Relaxed structures from a DFT study of an adlayer of CH3O on Al-terminated θ-CuAl2(001)

They can include metastable forms and reference structures, such as a clean host or a free molecule. Learned potentials proposed many of the starting structures, and made any amorphous part.

A slab (Al64C14Cu24H42O14), relaxed in rev-vdW-DF2 with the first 48 atoms held:
158
Lattice="12.0884 0 0 0 12.0884 0 0 0 25" pbc="T T F"
Al 3.979 0.957 6
Al 10.023 0.957 6
Al 0.957 2.065 6
Al 7.001 2.065 6
Al 5.088 3.979 6
Al 11.132 3.979 6
Al 2.065 5.088 6
Al 8.11 5.088 6
Al 3.979 7.001 6
Al 10.023 7.001 6
Al 0.957 8.11 6
Al 7.001 8.11 6
Al 5.088 10.023 6
Al 11.132 10.023 6
Al 2.065 11.132 6
Al 8.11 11.132 6
Cu 0 0 7.218
Cu 6.044 0 7.218
Cu 3.022 3.022 7.218
Cu 9.066 3.022 7.218
Cu 0 6.044 7.218
Cu 6.044 6.044 7.218
Cu 3.022 9.066 7.218
Cu 9.066 9.066 7.218
Al 2.065 0.957 8.435
Al 8.11 0.957 8.435
Al 5.088 2.065 8.435
Al 11.132 2.065 8.435
Al 0.957 3.979 8.435
Al 7.001 3.979 8.435
Al 3.979 5.088 8.435
Al 10.023 5.088 8.435
Al 2.065 7.001 8.435
Al 8.11 7.001 8.435
Al 5.088 8.11 8.435
Al 11.132 8.11 8.435
Al 0.957 10.023 8.435
Al 7.001 10.023 8.435
Al 3.979 11.132 8.435
Al 10.023 11.132 8.435
Cu 0 0 9.653
Cu 6.044 0 9.653
Cu 3.022 3.022 9.653
Cu 9.066 3.022 9.653
Cu 0 6.044 9.653
Cu 6.044 6.044 9.653
Cu 3.022 9.066 9.653
Cu 9.066 9.066 9.653
Al 6.906 2.208 10.552
Al 9.941 6.923 10.567
Al 3.898 0.78 10.683
Al 0.94 2.142 10.664
Al 11.163 3.976 10.725
Al 10.012 0.927 10.825
Al 5.031 4.023 10.782
Al 8.09 5.031 10.776
Al 2.055 5.068 10.82
Al 4.013 6.962 10.811
Al 0.885 8.195 10.793
Al 6.917 8.207 10.781
Al 8.061 11.145 10.871
Al 5.006 10.007 10.994
Al 11.075 10.113 10.997
Al 1.994 10.943 11.048
Cu 12.071 6.034 11.953
Cu 9.156 3.112 12.135
Cu 6.16 5.961 12.065
Cu 0.029 0.021 12.181
Cu 8.973 9.266 12.209
Cu 3.001 3.199 12.278
Cu 3.075 8.89 12.293
Cu 5.975 11.901 12.265
Al 8.001 1.129 12.721
Al 5.279 2.095 12.689
Al 2.204 0.993 12.787
Al 11.462 2.309 12.819
Al 8.262 7.018 12.776
Al 10.973 7.955 12.814
Al 10.083 5.245 12.92
Al 2.011 6.785 12.908
Al 4.559 4.735 13.383
Al 4.831 7.482 13.41
Al 7.545 4.383 13.578
Al 12.074 10.389 13.945
Al 6.089 10.282 14.108
Al 3.052 10.454 14.071
Al 9.059 10.852 14.056
O 5.673 3.327 14.181
O 2.954 0.201 14.264
O 8.711 0.582 14.332
O 0.09 3.189 14.344
Al 1.79 3.979 14.258
O 11.554 8.603 14.443
O 1.624 5.845 14.49
O 5.988 8.434 14.499
O 4.502 6.049 14.73
H 6.901 6.657 15.073
O 10.684 11.009 15.104
H 10.272 3.373 15.156
H 7.934 8.112 15.164
O 1.471 10.283 15.165
H 10.654 0.998 15.329
C 6.92 7.723 15.326
O 4.551 10.463 15.273
O 7.633 10.451 15.278
H 8.102 2.277 15.354
O 7.649 4.544 15.36
C 8.138 1.187 15.499
H 5.354 1.722 15.479
H 2.945 1.835 15.521
C 5.387 2.818 15.523
C 11.322 3.523 15.452
H 10.584 7.134 15.522
C 2.857 0.749 15.58
H 1.831 7.556 15.62
C 10.788 8.212 15.591
H 9.823 8.74 15.628
H 7.12 0.807 15.66
H 11.455 4.58 15.729
C 1.503 6.514 15.748
C 11.05 0.108 15.827
H 4.412 3.198 15.847
H 9.346 5.647 15.843
H 0.055 0.207 15.857
O 2.33 3.737 15.934
H 1.885 0.503 16.03
H 0.455 6.513 16.078
H 3.663 0.341 16.207
H 6.186 3.161 16.188
C 4.65 5.916 16.155
H 11.556 2.89 16.322
C 8.523 5.067 16.306
H 8.745 0.965 16.386
H 5.658 5.546 16.396
H 6.651 7.834 16.389
H 3.808 8.883 16.435
H 3.905 5.203 16.529
H 2.115 6.019 16.509
H 11.341 8.423 16.516
C 4.467 9.763 16.52
H 4.493 6.894 16.634
C 1.293 10.078 16.573
C 7.777 10.485 16.704
H 5.453 9.412 16.842
H 0.239 10.224 16.843
H 10.674 0.049 16.864
H 8.98 4.265 16.923
H 1.586 9.059 16.869
H 7.992 5.745 17.008
H 8.778 10.854 16.971
H 7.668 9.476 17.136
C 1.951 3.385 17.225
H 1.897 10.794 17.15
H 7.027 11.152 17.159
H 1.435 2.404 17.273
H 4.067 10.432 17.299
H 1.269 4.131 17.685
H 2.842 3.31 17.882

A slab (Al64C14Cu24H42O14), relaxed in rev-vdW-DF2 with the first 48 atoms held:
158
Lattice="12.0884 0 0 0 12.0884 0 0 0 25" pbc="T T F"
Al 3.979 0.957 6
Al 10.023 0.957 6
Al 0.957 2.065 6
Al 7.001 2.065 6
Al 5.088 3.979 6
Al 11.132 3.979 6
Al 2.065 5.088 6
Al 8.11 5.088 6
Al 3.979 7.001 6
Al 10.023 7.001 6
Al 0.957 8.11 6
Al 7.001 8.11 6
Al 5.088 10.023 6
Al 11.132 10.023 6
Al 2.065 11.132 6
Al 8.11 11.132 6
Cu 0 0 7.218
Cu 6.044 0 7.218
Cu 3.022 3.022 7.218
Cu 9.066 3.022 7.218
Cu 0 6.044 7.218
Cu 6.044 6.044 7.218
Cu 3.022 9.066 7.218
Cu 9.066 9.066 7.218
Al 2.065 0.957 8.435
Al 8.11 0.957 8.435
Al 5.088 2.065 8.435
Al 11.132 2.065 8.435
Al 0.957 3.979 8.435
Al 7.001 3.979 8.435
Al 3.979 5.088 8.435
Al 10.023 5.088 8.435
Al 2.065 7.001 8.435
Al 8.11 7.001 8.435
Al 5.088 8.11 8.435
Al 11.132 8.11 8.435
Al 0.957 10.023 8.435
Al 7.001 10.023 8.435
Al 3.979 11.132 8.435
Al 10.023 11.132 8.435
Cu 0 0 9.653
Cu 6.044 0 9.653
Cu 3.022 3.022 9.653
Cu 9.066 3.022 9.653
Cu 0 6.044 9.653
Cu 6.044 6.044 9.653
Cu 3.022 9.066 9.653
Cu 9.066 9.066 9.653
Al 6.907 2.199 10.574
Al 9.943 6.933 10.569
Al 3.908 0.782 10.684
Al 0.93 2.148 10.654
Al 11.164 3.978 10.725
Al 10.019 0.93 10.812
Al 5.032 4.014 10.8
Al 8.094 5.046 10.761
Al 2.071 5.086 10.797
Al 4.032 6.973 10.812
Al 0.896 8.194 10.789
Al 6.927 8.2 10.777
Al 8.079 11.151 10.865
Al 5.028 10.008 10.983
Al 11.085 10.102 10.985
Al 1.995 10.944 11.047
Cu 0.003 6.029 11.95
Cu 9.161 3.13 12.124
Cu 6.157 5.953 12.079
Cu 8.995 9.278 12.215
Cu 0.012 12.085 12.202
Cu 2.99 3.217 12.253
Cu 3.104 8.91 12.289
Cu 6.017 11.908 12.251
Al 2.2 1.004 12.743
Al 8.043 1.136 12.732
Al 5.26 2.058 12.725
Al 11.445 2.288 12.817
Al 8.261 7.051 12.793
Al 11.005 7.952 12.803
Al 10.098 5.264 12.909
Al 2.034 6.787 12.895
Al 4.591 4.688 13.425
Al 4.813 7.466 13.423
Al 7.607 4.464 13.552
Al 12.027 10.362 13.979
Al 6.072 10.279 14.085
Al 3.036 10.516 14.051
Al 9.034 10.864 14.072
O 5.516 3.209 14.245
O 2.797 0.26 14.312
O 0.069 3.204 14.323
Al 1.792 3.952 14.253
O 8.774 0.613 14.352
O 1.659 5.812 14.465
O 5.946 8.444 14.5
O 11.532 8.554 14.472
O 4.501 6.027 14.738
O 1.486 10.204 15.123
H 10.259 3.37 15.154
H 6.817 6.68 15.175
O 4.529 10.524 15.222
O 10.625 10.902 15.155
H 8.055 2.324 15.28
O 7.564 4.539 15.34
H 7.826 8.139 15.328
H 9.618 8.442 15.296
O 7.595 10.49 15.279
H 1.403 1.397 15.355
C 11.309 3.527 15.442
C 6.807 7.749 15.415
C 2.305 0.798 15.544
C 8.167 1.249 15.487
C 10.659 8.189 15.55
H 10.897 0.831 15.633
H 5.252 1.614 15.556
C 5.28 2.714 15.588
H 7.175 0.817 15.679
H 11.442 4.583 15.723
C 1.567 6.494 15.716
H 10.709 7.1 15.698
H 2.301 7.311 15.729
H 0.565 6.916 15.83
H 4.315 3.092 15.945
O 2.296 3.693 15.936
H 9.255 5.628 15.893
H 3.07 1.435 15.993
C 10.951 11.927 16.103
H 6.101 3.061 16.228
C 4.569 5.92 16.172
H 2.037 12.083 16.235
H 11.554 2.889 16.306
C 8.431 5.021 16.32
H 8.796 1.124 16.378
H 6.45 7.884 16.449
C 1.54 9.671 16.449
H 3.789 5.234 16.52
H 5.556 5.532 16.467
H 1.778 5.806 16.54
H 10.934 8.712 16.477
H 11.972 11.773 16.477
H 4.413 6.913 16.622
H 0.775 8.904 16.594
H 2.524 9.213 16.632
C 4.649 10.886 16.6
C 7.819 10.37 16.694
H 5.411 11.672 16.727
H 8.889 4.192 16.901
H 8.829 9.972 16.876
H 7.889 5.66 17.048
H 3.703 11.273 16.994
H 10.263 11.88 16.961
C 1.945 3.362 17.236
H 7.095 9.685 17.151
H 4.94 10.008 17.203
H 1.388 10.466 17.203
H 7.732 11.35 17.19
H 1.413 2.39 17.313
H 1.283 4.119 17.708
H 2.849 3.28 17.876

A slab (Al64C14Cu24H42O14), relaxed in rev-vdW-DF2 with the first 48 atoms held:
158
Lattice="12.0884 0 0 0 12.0884 0 0 0 25" pbc="T T F"
Al 3.979 0.957 6
Al 10.023 0.957 6
Al 0.957 2.065 6
Al 7.001 2.065 6
Al 5.088 3.979 6
Al 11.132 3.979 6
Al 2.065 5.088 6
Al 8.11 5.088 6
Al 3.979 7.001 6
Al 10.023 7.001 6
Al 0.957 8.11 6
Al 7.001 8.11 6
Al 5.088 10.023 6
Al 11.132 10.023 6
Al 2.065 11.132 6
Al 8.11 11.132 6
Cu 0 0 7.218
Cu 6.044 0 7.218
Cu 3.022 3.022 7.218
Cu 9.066 3.022 7.218
Cu 0 6.044 7.218
Cu 6.044 6.044 7.218
Cu 3.022 9.066 7.218
Cu 9.066 9.066 7.218
Al 2.065 0.957 8.435
Al 8.11 0.957 8.435
Al 5.088 2.065 8.435
Al 11.132 2.065 8.435
Al 0.957 3.979 8.435
Al 7.001 3.979 8.435
Al 3.979 5.088 8.435
Al 10.023 5.088 8.435
Al 2.065 7.001 8.435
Al 8.11 7.001 8.435
Al 5.088 8.11 8.435
Al 11.132 8.11 8.435
Al 0.957 10.023 8.435
Al 7.001 10.023 8.435
Al 3.979 11.132 8.435
Al 10.023 11.132 8.435
Cu 0 0 9.653
Cu 6.044 0 9.653
Cu 3.022 3.022 9.653
Cu 9.066 3.022 9.653
Cu 0 6.044 9.653
Cu 6.044 6.044 9.653
Cu 3.022 9.066 9.653
Cu 9.066 9.066 9.653
Al 6.889 2.209 10.561
Al 9.948 6.928 10.56
Al 3.915 0.799 10.694
Al 0.94 2.143 10.652
Al 11.175 3.982 10.721
Al 10.019 0.932 10.825
Al 5.02 4.019 10.82
Al 8.099 5.041 10.753
Al 2.066 5.084 10.804
Al 4.027 6.969 10.814
Al 0.889 8.203 10.792
Al 6.915 8.21 10.775
Al 8.068 11.159 10.865
Al 5.011 10.01 10.99
Al 11.074 10.118 10.993
Al 2.006 10.956 11.038
Cu 0 6.055 11.949
Cu 9.19 3.122 12.122
Cu 6.162 5.943 12.082
Cu 0.032 0.016 12.185
Cu 8.969 9.287 12.21
Cu 2.988 3.226 12.273
Cu 3.09 8.902 12.295
Cu 5.987 11.903 12.258
Al 8.007 1.156 12.716
Al 2.204 1.008 12.772
Al 5.258 2.061 12.762
Al 11.479 2.305 12.815
Al 8.273 7.041 12.761
Al 10.975 7.976 12.803
Al 10.113 5.265 12.911
Al 2.034 6.794 12.9
Al 4.83 7.462 13.422
Al 7.634 4.455 13.528
Al 4.6 4.685 13.457
Al 12.032 10.411 13.963
Al 6.052 10.285 14.104
Al 3.017 10.47 14.072
Al 9.019 10.864 14.063
O 2.932 0.22 14.262
O 8.698 0.601 14.331
O 0.088 3.199 14.34
O 5.464 3.197 14.306
Al 1.785 4 14.263
O 11.535 8.615 14.441
O 1.623 5.864 14.478
O 5.973 8.437 14.505
O 4.507 6.037 14.756
H 6.905 6.669 15.082
O 10.638 11.004 15.126
H 10.264 3.309 15.151
H 7.928 8.133 15.153
O 1.44 10.303 15.171
H 8.024 2.299 15.307
O 7.594 4.533 15.315
C 6.919 7.737 15.328
O 4.52 10.473 15.272
O 7.59 10.472 15.277
H 10.63 0.989 15.378
C 11.307 3.504 15.446
C 8.087 1.213 15.476
H 2.921 1.848 15.527
H 10.553 7.116 15.47
C 2.767 0.769 15.571
H 7.076 0.811 15.621
H 1.526 7.615 15.553
C 10.79 8.185 15.589
H 5.285 1.659 15.697
C 5.317 2.756 15.678
H 11.394 4.568 15.714
C 1.457 6.534 15.731
H 9.845 8.741 15.684
C 10.98 0.086 15.886
H 1.75 0.58 15.943
O 2.315 3.776 15.943
H 9.281 5.606 15.906
H 12.07 0.16 15.988
H 4.381 3.151 16.085
C 4.666 5.913 16.18
H 0.466 6.31 16.151
H 3.499 0.313 16.254
H 11.568 2.888 16.32
H 6.176 3.126 16.251
C 8.45 4.995 16.312
H 8.682 1.024 16.379
H 5.668 5.523 16.412
H 6.66 7.853 16.393
H 3.789 8.859 16.394
H 2.22 6.218 16.45
H 11.378 8.327 16.506
C 4.431 9.749 16.505
H 3.909 5.219 16.567
C 1.272 10.094 16.581
H 4.536 6.898 16.653
C 7.718 10.52 16.703
H 5.418 9.409 16.835
H 0.21 10.167 16.846
H 10.543 0.021 16.898
H 8.897 4.157 16.887
H 1.635 9.099 16.882
H 7.901 5.626 17.044
H 8.709 10.909 16.978
H 7.622 9.514 17.142
H 6.952 11.178 17.144
C 1.929 3.455 17.239
H 1.824 10.854 17.155
H 1.455 2.454 17.314
H 4.009 10.397 17.29
H 1.212 4.187 17.664
H 2.812 3.438 17.913

A slab (Al64C16Cu24H48O16), relaxed in rev-vdW-DF2 with the first 48 atoms held:
168
Lattice="12.0884 0 0 0 12.0884 0 0 0 25" pbc="T T F"
Al 3.979 0.957 6
Al 10.023 0.957 6
Al 0.957 2.065 6
Al 7.001 2.065 6
Al 5.088 3.979 6
Al 11.132 3.979 6
Al 2.065 5.088 6
Al 8.11 5.088 6
Al 3.979 7.001 6
Al 10.023 7.001 6
Al 0.957 8.11 6
Al 7.001 8.11 6
Al 5.088 10.023 6
Al 11.132 10.023 6
Al 2.065 11.132 6
Al 8.11 11.132 6
Cu 0 0 7.218
Cu 6.044 0 7.218
Cu 3.022 3.022 7.218
Cu 9.066 3.022 7.218
Cu 0 6.044 7.218
Cu 6.044 6.044 7.218
Cu 3.022 9.066 7.218
Cu 9.066 9.066 7.218
Al 2.065 0.957 8.435
Al 8.11 0.957 8.435
Al 5.088 2.065 8.435
Al 11.132 2.065 8.435
Al 0.957 3.979 8.435
Al 7.001 3.979 8.435
Al 3.979 5.088 8.435
Al 10.023 5.088 8.435
Al 2.065 7.001 8.435
Al 8.11 7.001 8.435
Al 5.088 8.11 8.435
Al 11.132 8.11 8.435
Al 0.957 10.023 8.435
Al 7.001 10.023 8.435
Al 3.979 11.132 8.435
Al 10.023 11.132 8.435
Cu 0 0 9.653
Cu 6.044 0 9.653
Cu 3.022 3.022 9.653
Cu 9.066 3.022 9.653
Cu 0 6.044 9.653
Cu 6.044 6.044 9.653
Cu 3.022 9.066 9.653
Cu 9.066 9.066 9.653
Al 0.95 2.13 10.687
Al 11.138 4.01 10.747
Al 2.085 5.174 10.71
Al 4.035 7.127 10.745
Al 9.984 0.895 10.788
Al 5.174 3.892 10.824
Al 7.016 8.024 10.774
Al 5.028 9.997 10.839
Al 11.171 9.981 10.841
Al 8.131 11.142 10.839
Al 2.123 11.175 10.774
Al 4.152 1.089 10.862
Al 10.041 7.001 10.938
Al 0.937 8.087 10.915
Al 8.123 5.044 10.956
Al 7.068 1.989 11.071
Cu 6.043 5.969 12.04
Cu 12.082 0.002 12.112
Cu 9.144 2.991 12.088
Cu 2.994 3.21 12.085
Cu 12.062 5.992 12.085
Cu 9.051 9.025 12.082
Cu 2.859 9.041 12.317
Cu 6.072 12.036 12.262
Al 2.364 0.978 12.834
Al 11.379 2.23 12.776
Al 3.778 5.582 12.774
Al 6.782 9.659 12.78
Al 10.05 11.046 13.186
Al 10.232 4.881 13.328
Al 4.011 11.065 13.305
Al 1.269 4.379 13.421
Al 8.106 6.764 13.377
Al 6.918 4.037 13.515
Al 1.532 7.105 13.618
Al 1.287 10.68 13.608
Al 7.704 1.15 13.765
Al 10.601 8.271 13.834
O 0.303 2.965 14.197
O 9.178 0.205 14.319
Al 4.248 8.373 14.293
O 6.185 8.617 14.254
Al 4.931 1.315 14.418
O 5.4 3.153 14.36
O 7.947 2.83 14.602
O 7.285 5.543 14.65
O 0.167 7.923 14.655
O 10.407 9.948 14.693
H 4.493 4.964 14.808
O 9.252 7.443 14.828
H 0.835 1.091 14.918
O 1.459 5.493 14.912
O 4.184 10.142 14.947
H 10.16 1.932 14.956
H 11.073 0.394 15.14
H 3.489 3.529 15.058
O 10.267 4.719 15.068
O 6.526 0.656 15.207
C 10.086 0.866 15.22
C 0.905 2.147 15.215
C 4.504 3.921 15.159
H 1.973 2.371 15.327
O 1.026 10.836 15.334
H 7.841 9.079 15.404
C 6.764 9.275 15.415
H 6.578 10.354 15.36
H 5.536 6.296 15.49
C 6.551 6.017 15.783
O 3.848 7.557 15.811
O 3.899 1.313 15.869
C 7.884 3.085 16.012
C 0.507 8.109 16.05
H 1.601 8.183 16.138
C 10.066 10.156 16.065
H 9.081 10.636 16.139
H 0.385 2.295 16.173
H 4.805 3.918 16.219
H 8.326 4.067 16.195
C 2.007 5.24 16.207
H 3.066 5.501 16.231
H 7.028 6.905 16.2
C 9.349 7.006 16.193
H 9.726 0.775 16.256
C 10.826 4.296 16.26
H 11.902 4.496 16.308
H 8.945 6 16.285
H 6.324 8.875 16.337
C 3.887 10.413 16.315
H 6.842 3.07 16.367
H 10.674 3.215 16.442
H 0.068 9.031 16.427
H 3.694 11.48 16.419
H 1.883 4.184 16.485
H 10.396 6.98 16.509
H 1.901 0.11 16.64
C 6.754 0.321 16.579
H 8.456 2.334 16.569
H 6.518 5.251 16.572
H 0.16 7.244 16.632
H 10.024 9.205 16.601
H 3.012 9.834 16.628
H 10.81 10.789 16.558
C 1.082 11.465 16.574
H 7.742 11.937 16.682
H 0.147 12.012 16.809
H 8.79 7.695 16.85
H 5.992 11.699 16.923
H 1.495 5.847 16.969
H 4.736 10.126 16.955
H 10.358 4.81 17.128
H 6.72 1.196 17.24
C 3.949 1.728 17.203
C 4.118 7.47 17.182
H 3.104 2.408 17.439
H 1.224 10.726 17.39
H 4.878 2.265 17.475
H 4.371 6.432 17.476
H 4.958 8.107 17.515
H 3.232 7.767 17.779
H 3.868 0.862 17.893

A slab (Al64C16Cu24H48O16), relaxed in rev-vdW-DF2 with the first 48 atoms held:
168
Lattice="12.0884 0 0 0 12.0884 0 0 0 25" pbc="T T F"
Al 3.979 0.957 6
Al 10.023 0.957 6
Al 0.957 2.065 6
Al 7.001 2.065 6
Al 5.088 3.979 6
Al 11.132 3.979 6
Al 2.065 5.088 6
Al 8.11 5.088 6
Al 3.979 7.001 6
Al 10.023 7.001 6
Al 0.957 8.11 6
Al 7.001 8.11 6
Al 5.088 10.023 6
Al 11.132 10.023 6
Al 2.065 11.132 6
Al 8.11 11.132 6
Cu 0 0 7.218
Cu 6.044 0 7.218
Cu 3.022 3.022 7.218
Cu 9.066 3.022 7.218
Cu 0 6.044 7.218
Cu 6.044 6.044 7.218
Cu 3.022 9.066 7.218
Cu 9.066 9.066 7.218
Al 2.065 0.957 8.435
Al 8.11 0.957 8.435
Al 5.088 2.065 8.435
Al 11.132 2.065 8.435
Al 0.957 3.979 8.435
Al 7.001 3.979 8.435
Al 3.979 5.088 8.435
Al 10.023 5.088 8.435
Al 2.065 7.001 8.435
Al 8.11 7.001 8.435
Al 5.088 8.11 8.435
Al 11.132 8.11 8.435
Al 0.957 10.023 8.435
Al 7.001 10.023 8.435
Al 3.979 11.132 8.435
Al 10.023 11.132 8.435
Cu 0 0 9.653
Cu 6.044 0 9.653
Cu 3.022 3.022 9.653
Cu 9.066 3.022 9.653
Cu 0 6.044 9.653
Cu 6.044 6.044 9.653
Cu 3.022 9.066 9.653
Cu 9.066 9.066 9.653
Al 0.96 2.112 10.717
Al 2.082 5.157 10.728
Al 4.014 7.099 10.711
Al 10.001 0.94 10.816
Al 4.104 1.041 10.812
Al 5.208 3.893 10.812
Al 11.136 3.976 10.762
Al 7.064 8.037 10.814
Al 5.049 9.925 10.824
Al 11.179 10.012 10.847
Al 2.109 11.149 10.751
Al 8.149 11.192 10.811
Al 8.173 5.114 10.882
Al 0.922 8.088 10.879
Al 7.066 1.949 11.036
Al 10.057 7.056 10.999
Cu 6.073 6.038 12.019
Cu 3.029 3.167 12.072
Cu 12.065 5.983 12.053
Cu 9.079 9.136 12.062
Cu 5.977 11.956 12.133
Cu 0.032 12.084 12.121
Cu 9.014 3.038 12.302
Cu 2.836 8.963 12.298
Al 3.828 5.551 12.747
Al 2.412 0.903 12.816
Al 11.391 2.213 12.832
Al 6.871 9.754 12.841
Al 6.978 4.198 13.328
Al 10.294 4.895 13.322
Al 4.056 10.912 13.26
Al 10.093 11.112 13.255
Al 1.278 4.362 13.38
Al 7.696 6.965 13.627
Al 1.544 7.096 13.559
Al 1.36 10.675 13.631
Al 10.597 8.246 13.758
Al 5.305 1.335 14.025
O 0.42 2.919 14.211
O 5.685 3.172 14.227
Al 4.393 8.069 14.2
Al 8.416 1.848 14.323
O 6.482 8.323 14.341
O 9.499 0.336 14.483
O 0.162 7.885 14.594
H 3.695 3.505 14.673
O 9.227 7.393 14.705
O 10.389 9.891 14.689
H 4.754 4.929 14.828
O 7.292 5.448 14.753
O 1.574 5.498 14.831
O 4.43 9.899 14.809
O 6.899 0.978 14.928
H 1.039 1.083 14.972
C 4.684 3.845 15.003
O 10.709 4.922 14.997
H 7.382 11.063 15.08
H 11.413 0.018 15.235
C 1.128 2.152 15.202
H 2.2 2.391 15.194
H 10.84 1.715 15.292
C 10.551 0.666 15.42
O 4.212 1.099 15.431
O 1.021 10.797 15.366
C 6.844 8.691 15.706
H 7.864 9.08 15.701
C 7.02 11.892 15.71
O 8.697 2.785 15.786
O 4.241 7.322 15.798
H 3.258 5.457 16.046
C 0.538 7.997 15.982
H 1.634 8.098 16.042
H 4.814 3.656 16.074
C 2.195 5.218 16.09
C 6.863 5.266 16.12
H 9.183 5.871 16.092
C 9.418 6.926 16.056
H 6.158 9.453 16.069
C 10.124 10.039 16.088
C 3.885 10.235 16.087
H 3.586 11.281 16.055
H 6.04 11.628 16.124
H 0.706 2.351 16.2
C 11.019 4.385 16.235
H 9.244 10.675 16.24
H 10.917 3.293 16.266
H 6.771 4.195 16.315
H 5.902 5.771 16.268
H 10.463 7.044 16.346
H 6.773 7.802 16.338
H 3.02 9.601 16.308
H 2.054 4.165 16.364
H 0.096 8.884 16.434
H 10.191 0.544 16.45
H 12.044 4.654 16.528
H 0.242 7.087 16.52
H 9.93 9.069 16.548
H 7.728 12.053 16.539
H 10.979 10.491 16.601
C 1.211 11.352 16.63
H 2 0.035 16.654
C 4.418 1.409 16.786
H 7.585 5.667 16.836
H 8.78 7.492 16.75
H 1.747 5.834 16.884
H 4.632 10.09 16.886
H 5.417 1.842 16.988
H 10.347 4.766 17.032
H 0.289 11.839 17.006
H 3.659 2.133 17.149
C 8.435 2.543 17.134
C 4.218 7.401 17.192
H 7.419 2.137 17.311
H 4.325 0.506 17.422
H 1.481 10.576 17.377
H 9.154 1.826 17.588
H 4.336 6.394 17.642
H 3.26 7.807 17.573
H 5.024 8.033 17.609
H 8.52 3.478 17.72

A slab (Al64C16Cu24H48O16), relaxed in rev-vdW-DF2 with the first 48 atoms held:
168
Lattice="12.0884 0 0 0 12.0884 0 0 0 25" pbc="T T F"
Al 3.979 0.957 6
Al 10.023 0.957 6
Al 0.957 2.065 6
Al 7.001 2.065 6
Al 5.088 3.979 6
Al 11.132 3.979 6
Al 2.065 5.088 6
Al 8.11 5.088 6
Al 3.979 7.001 6
Al 10.023 7.001 6
Al 0.957 8.11 6
Al 7.001 8.11 6
Al 5.088 10.023 6
Al 11.132 10.023 6
Al 2.065 11.132 6
Al 8.11 11.132 6
Cu 0 0 7.218
Cu 6.044 0 7.218
Cu 3.022 3.022 7.218
Cu 9.066 3.022 7.218
Cu 0 6.044 7.218
Cu 6.044 6.044 7.218
Cu 3.022 9.066 7.218
Cu 9.066 9.066 7.218
Al 2.065 0.957 8.435
Al 8.11 0.957 8.435
Al 5.088 2.065 8.435
Al 11.132 2.065 8.435
Al 0.957 3.979 8.435
Al 7.001 3.979 8.435
Al 3.979 5.088 8.435
Al 10.023 5.088 8.435
Al 2.065 7.001 8.435
Al 8.11 7.001 8.435
Al 5.088 8.11 8.435
Al 11.132 8.11 8.435
Al 0.957 10.023 8.435
Al 7.001 10.023 8.435
Al 3.979 11.132 8.435
Al 10.023 11.132 8.435
Cu 0 0 9.653
Cu 6.044 0 9.653
Cu 3.022 3.022 9.653
Cu 9.066 3.022 9.653
Cu 0 6.044 9.653
Cu 6.044 6.044 9.653
Cu 3.022 9.066 9.653
Cu 9.066 9.066 9.653
Al 2.17 5.249 10.602
Al 0.922 2.12 10.693
Al 9.99 0.902 10.772
Al 4.104 1.05 10.84
Al 11.1 3.998 10.763
Al 9.967 6.932 10.824
Al 7.042 8.038 10.81
Al 0.942 8.139 10.829
Al 11.151 10 10.795
Al 2.109 11.159 10.791
Al 8.178 11.163 10.769
Al 7.011 2.039 10.928
Al 5.187 3.943 10.85
Al 7.994 5.01 10.946
Al 4.061 7.217 10.911
Al 5.05 9.991 10.857
Cu 3.082 3.172 12.038
Cu 12.049 6.101 12.018
Cu 6.005 6.138 12.112
Cu 9.168 8.923 12.145
Cu 0.025 12.082 12.107
Cu 6.068 12.028 12.157
Cu 8.938 2.963 12.332
Cu 2.87 9.101 12.355
Al 2.325 1.034 12.817
Al 11.181 2.124 12.817
Al 1.005 4.073 12.785
Al 3.768 5.401 12.771
Al 6.966 9.792 12.768
Al 9.979 5.1 12.976
Al 4.013 11.179 13.214
Al 8.135 0.741 13.281
Al 10.415 10.672 13.338
Al 1.507 7.319 13.401
Al 1.359 10.842 13.722
Al 7.641 7.09 13.77
Al 5.482 1.403 14.13
O 0.164 2.995 14.098
Al 10.615 7.753 14.116
O 2.727 6.108 14.202
O 6.002 3.196 14.325
Al 7.717 3.946 14.339
Al 4.412 8.505 14.274
O 6.422 8.677 14.342
O 9.46 11.969 14.287
H 5.04 4.999 14.531
H 3.983 3.537 14.561
O 10.459 5.764 14.628
O 0.351 7.588 14.828
O 10.755 9.59 14.817
O 4.343 10.292 14.844
O 7.062 0.783 14.873
C 4.942 3.96 14.889
H 9.937 1.788 15.039
O 7.209 5.672 14.982
H 0.815 1.281 15.074
O 8.958 7.707 15.071
H 11.232 0.518 15.153
C 10.161 0.725 15.232
C 0.833 2.369 15.2
H 1.893 2.661 15.232
H 2.297 4.419 15.341
H 0.148 4.989 15.362
H 7.948 9.568 15.43
O 1.026 11.146 15.439
O 4.339 1.34 15.493
C 2.556 5.476 15.478
C 6.865 9.459 15.505
H 6.374 10.429 15.468
C 11.185 5.088 15.646
O 8.499 3.328 15.792
H 10.752 4.091 15.795
O 4.176 7.759 15.852
H 4.989 3.96 15.984
H 1.755 5.96 16.038
H 0.335 2.653 16.144
H 3.479 5.557 16.057
H 5.492 6.057 16.084
H 1.958 7.993 16.078
C 0.869 8.129 16.064
H 0.661 9.199 16.127
C 6.558 5.899 16.247
C 10.475 9.981 16.165
C 3.94 10.62 16.173
H 3.632 11.661 16.175
C 7.261 0.487 16.254
H 9.826 0.507 16.255
H 9.405 10.19 16.307
C 9.16 7.282 16.421
H 6.594 8.924 16.423
H 11.048 10.872 16.413
H 7.997 11.768 16.358
H 8.912 6.225 16.548
H 3.114 9.974 16.486
H 11.133 5.645 16.595
H 6.314 0.149 16.696
H 1.973 0.383 16.745
H 6.939 6.803 16.73
H 10.214 7.404 16.707
C 1.187 11.696 16.706
H 7.616 1.373 16.793
C 4.381 1.791 16.819
H 6.722 5.048 16.921
H 0.427 7.587 16.92
H 10.766 9.199 16.872
H 4.783 10.482 16.873
H 3.57 2.524 17.016
H 0.251 0.091 17.058
H 5.338 2.275 17.097
H 8.564 7.903 17.113
C 8.656 3.481 17.165
C 4.224 7.782 17.242
H 4.233 0.952 17.53
H 9.419 2.77 17.548
H 8.999 4.493 17.458
H 1.444 10.924 17.461
H 5.077 8.361 17.648
H 7.721 3.283 17.733
H 4.312 6.755 17.654
H 3.306 8.217 17.685
